Relaxed point defects in Ho2Te3 (Fddd)

Each is one defect in a periodic cell, named by the atoms that it adds and removes. Nearby atoms may have rearranged, and its site needn't be the most stable one. Unless it was free, the lattice is the bulk crystal's, which may come from another functional.

One interstitial Te atom (Ho24Te37, charge -2), loosely relaxed in r2SCAN+rVV10:
61
Lattice="0 -12.1642 0 0 -6.0821 12.9052 -12.9269 -6.0821 0" pbc="T T T"
Te -3.619 -14.204 0.945
Te -2.191 -11.448 1.031
Ho -12.192 -16.699 1.118
Te -7.589 -13.741 1.073
Te -11.885 -13.643 1.09
Ho -7.489 -10.692 1.084
Te -3.187 -7.805 1.119
Te -11.855 -7.599 1.061
Te -7.489 -7.644 1.073
Ho -3.122 -4.824 1.12
Ho -1.282 -13.482 3.04
Te -9.712 -16.714 3.124
Ho -5.45 -13.833 3.227
Ho -9.714 -13.687 3.23
Te -5.329 -10.747 3.22
Te -9.676 -10.64 3.214
Ho -5.334 -7.686 3.232
Ho -9.719 -7.577 3.185
Te -1.012 -4.504 3.244
Ho -0.997 -7.542 3.326
Te -5.407 -4.704 3.256
Te -0.982 -10.484 3.792
Te -11.843 -19.743 5.336
Te -3.267 -13.693 5.339
Ho -7.468 -10.639 5.324
Te -7.524 -7.598 5.328
Ho -3.209 -4.581 5.345
Te -7.565 -13.713 5.393
Te -3.211 -7.617 5.422
Ho -11.612 -16.705 5.475
Te -11.742 -13.607 5.463
Te -1.024 -4.56 7.428
Ho -9.667 -19.76 7.485
Te -5.376 -16.73 7.52
Ho -5.386 -13.686 7.536
Te -9.552 -10.645 7.456
Te -9.57 -16.691 7.617
Te -5.364 -10.633 7.555
Te -1.001 -10.648 7.603
Ho -1.03 -7.604 7.571
Ho -11.664 -10.716 9.5
Te -11.807 -19.742 9.593
Ho -3.16 -16.698 9.604
Te -3.183 -13.657 9.626
Te -7.505 -19.797 9.686
Ho -7.478 -16.76 9.73
Ho -11.812 -16.715 9.726
Te -7.538 -13.72 9.7
Ho -7.52 -10.681 9.742
Ho -3.183 -10.625 9.698
Te -3.267 -7.562 9.655
Te -11.857 -13.68 9.762
Te -0.814 -16.34 11.373
Ho -9.721 -19.815 11.797
Te -5.331 -16.783 11.81
Ho -5.322 -13.741 11.831
Te -9.714 -10.676 11.838
Te -5.346 -10.743 11.825
Te -1.041 -10.549 11.845
Te -9.654 -16.748 11.859
Ho -1.23 -7.38 11.929

One interstitial Te atom (Ho24Te37, charge -1, atomic moments summing to 0.7 μB), loosely relaxed in r2SCAN+rVV10:
61
Lattice="0 -12.1642 0 0 -6.0821 12.9052 -12.9269 -6.0821 0" pbc="T T T"
Te -2.331 -11.599 0.871
Te -3.635 -14.197 0.968
Ho -12.076 -16.718 1.108
Te -7.584 -13.731 1.088
Te -11.865 -13.65 1.093
Ho -7.517 -10.682 1.097
Te -3.177 -7.823 1.123
Te -11.84 -7.609 1.061
Te -7.49 -7.637 1.084
Ho -3.11 -4.852 1.109
Ho -1.251 -13.518 3.034
Te -9.695 -16.716 3.144
Ho -9.714 -13.679 3.238
Te -5.34 -10.744 3.228
Te -9.691 -10.636 3.234
Ho -5.339 -7.684 3.246
Ho -9.704 -7.582 3.203
Te -5.386 -4.696 3.244
Te -0.998 -4.498 3.244
Ho -5.485 -13.813 3.282
Ho -0.989 -7.535 3.317
Te -0.972 -10.496 3.645
Te -11.855 -19.737 5.328
Te -3.253 -13.676 5.334
Ho -7.482 -10.632 5.346
Te -7.516 -7.594 5.345
Te -7.579 -13.709 5.423
Te -3.197 -7.612 5.413
Ho -3.199 -4.568 5.351
Ho -11.656 -16.697 5.464
Te -11.757 -13.61 5.461
Ho -9.674 -19.759 7.487
Te -5.36 -16.72 7.526
Ho -5.374 -13.674 7.544
Te -9.571 -10.646 7.479
Te -1.033 -4.548 7.479
Te -9.585 -16.694 7.584
Te -5.361 -10.621 7.556
Te -1.011 -10.643 7.576
Ho -1.038 -7.594 7.572
Ho -11.678 -10.69 9.535
Te -11.809 -19.739 9.601
Ho -3.181 -16.703 9.64
Te -3.184 -13.664 9.645
Te -7.506 -19.784 9.681
Ho -11.806 -16.717 9.707
Ho -7.503 -16.746 9.704
Te -11.83 -13.675 9.735
Te -7.536 -13.701 9.697
Ho -7.512 -10.661 9.74
Ho -3.185 -10.632 9.688
Te -3.259 -7.568 9.678
Te -0.813 -16.286 11.469
Ho -9.709 -19.796 11.802
Te -5.373 -16.774 11.803
Te -9.661 -16.735 11.848
Ho -5.341 -13.743 11.827
Te -9.696 -10.664 11.849
Te -5.333 -10.737 11.841
Te -1.03 -10.579 11.832
Ho -1.156 -7.454 11.875

One Ho vacancy (Ho47Te72, charge -3), relaxed in r2SCAN+rVV10:
119
Lattice="-8.6179 -6.0821 12.9052 8.6179 -6.0821 12.9052 4.309 12.1642 12.9052" pbc="T T T"
Ho -1.068 -1.5 3.256
Te 1.074 -1.546 5.383
Ho 1.075 1.526 5.509
Te -1.135 1.543 7.481
Te 3.286 1.498 7.484
Ho 3.165 -1.465 7.615
Ho -3.23 -4.56 9.704
Ho 1.1 -4.492 9.692
Ho 5.364 -4.544 9.707
Te -3.202 -1.54 9.69
Te 1.025 -1.534 9.686
Te 5.408 -1.517 9.695
Te 1.131 4.575 9.671
Te -5.394 -4.569 11.835
Te 7.546 -4.547 11.838
Ho 3.154 -1.443 11.771
Te -1.058 1.514 11.843
Te 3.212 1.531 11.847
Te 3.232 7.608 11.842
Te -1.081 -4.562 11.851
Te 3.238 -4.557 11.86
Ho -3.182 1.536 13.927
Ho 5.336 1.498 13.931
Ho -7.544 -4.559 14.027
Ho 1.085 -4.554 14.008
Te 5.364 -1.551 13.989
Te -3.238 -1.536 14.007
Te 1.071 -1.513 14.017
Te 1.093 4.553 14
Te 5.396 4.579 14.004
Ho 1.069 7.598 13.991
Ho 3.23 -7.599 16.14
Te -5.377 -4.56 16.149
Ho -1.077 -1.52 16.138
Ho 7.519 -1.525 16.128
Te 7.553 1.518 16.13
Ho 7.545 4.543 16.149
Ho -1.073 4.555 16.135
Ho 3.236 4.557 16.133
Te 3.249 7.608 16.142
Ho -5.39 -7.585 16.155
Ho -1.096 -7.603 16.172
Te -1.099 -4.564 16.157
Te 3.25 -4.565 16.162
Te 7.528 -4.564 16.152
Ho -5.401 -1.524 16.155
Ho 3.248 -1.514 16.158
Te -1.05 1.521 16.153
Te 3.208 1.525 16.155
Te -3.242 -7.602 18.297
Te 1.079 -7.622 18.297
Te 5.383 -7.594 18.293
Ho 1.073 -4.561 18.326
Te -3.235 -1.524 18.29
Te 1.072 -1.508 18.302
Te 5.389 -1.519 18.294
Te 9.686 -1.496 18.277
Ho -3.239 1.527 18.271
Ho 5.402 1.509 18.282
Te 1.08 4.549 18.295
Te 5.388 4.578 18.287
Ho 1.083 7.599 18.287
Te -5.379 1.524 20.442
Te -1.08 1.531 20.449
Te 7.525 1.537 20.444
Te -1.077 7.592 20.446
Te 3.225 7.602 20.448
Te 7.55 7.589 20.444
Ho 3.239 -7.591 20.466
Te -1.083 -4.568 20.465
Te 3.233 -4.559 20.465
Ho 7.603 -1.574 20.506
Ho -1.088 -1.533 20.458
Te 3.234 1.507 20.452
Ho 3.247 4.557 20.461
Ho 1.073 -10.641 22.588
Te 1.052 -7.607 22.6
Ho -3.369 -4.561 22.585
Ho 1.075 -4.563 22.607
Ho 5.521 -4.564 22.582
Te -3.265 -1.502 22.591
Te 1.101 -1.518 22.596
Te 5.364 -1.525 22.596
Ho -3.239 1.517 22.6
Ho 1.079 1.516 22.582
Ho 5.405 1.501 22.608
Ho 9.669 1.452 22.585
Te -3.21 4.565 22.594
Te 1.056 4.558 22.595
Te 5.404 4.558 22.603
Te 9.678 4.565 22.593
Ho 3.245 -7.587 24.74
Te -1.095 -4.563 24.715
Te 3.248 -4.555 24.714
Ho 7.624 -1.596 24.661
Ho -1.093 -1.536 24.729
Te -1.075 1.532 24.74
Te 3.222 1.506 24.745
Ho 3.241 4.56 24.736
Ho 11.838 4.568 24.731
Te 7.529 1.517 24.761
Te 1.076 -7.593 26.893
Te 1.076 -1.533 26.889
Te 5.415 -1.491 26.89
Ho 1.073 1.519 26.91
Te -3.233 4.552 26.9
Te 1.076 4.568 26.903
Te 5.377 4.55 26.913
Te 9.695 4.573 26.906
Te 3.224 -4.559 29.032
Ho 3.257 -1.531 29.01
Te -1.105 1.518 29.047
Te 3.251 1.519 29.048
Te 7.519 1.521 29.053
Te 1.097 -1.532 31.18
Te 5.389 -1.501 31.19
Ho 1.063 1.528 31.197
Ho 3.222 -1.516 33.359
Te 3.228 1.539 33.352
